Relaxed crystal structures

Pb3Ga4O6(AsO4)2 (P321), relaxed in HSE06:
{"group": "P321", "cell": {"a": 8.489, "c": 5.163}, "sites": [["Pb", "3e", 0.3834, 0, 0], ["As", "2d", "1/3", "2/3", 0.4774], ["Ga", "3f", 0.7638, 0, 0.5], ["Ga", "1a", 0, 0, 0], ["O", "2d", "1/3", "2/3", 0.7969], ["O", "6g", 0.0899, 0.2144, 0.7688], ["O", "6g", 0.1748, 0.7091, 0.3449]]}

Tl3Ga3(TeO6)(AsO4)2 (P321), relaxed in HSE06:
{"group": "P321", "cell": {"a": 8.755, "c": 5.179}, "sites": [["Tl", "3e", 0.4274, 0, 0], ["As", "2d", "1/3", "2/3", 0.5072], ["Ga", "3f", 0.749, 0, 0.5], ["Te", "1a", 0, 0, 0], ["O", "2d", "1/3", "2/3", 0.8235], ["O", "6g", 0.104, 0.2042, 0.7793], ["O", "6g", 0.1817, 0.7128, 0.3791]]}
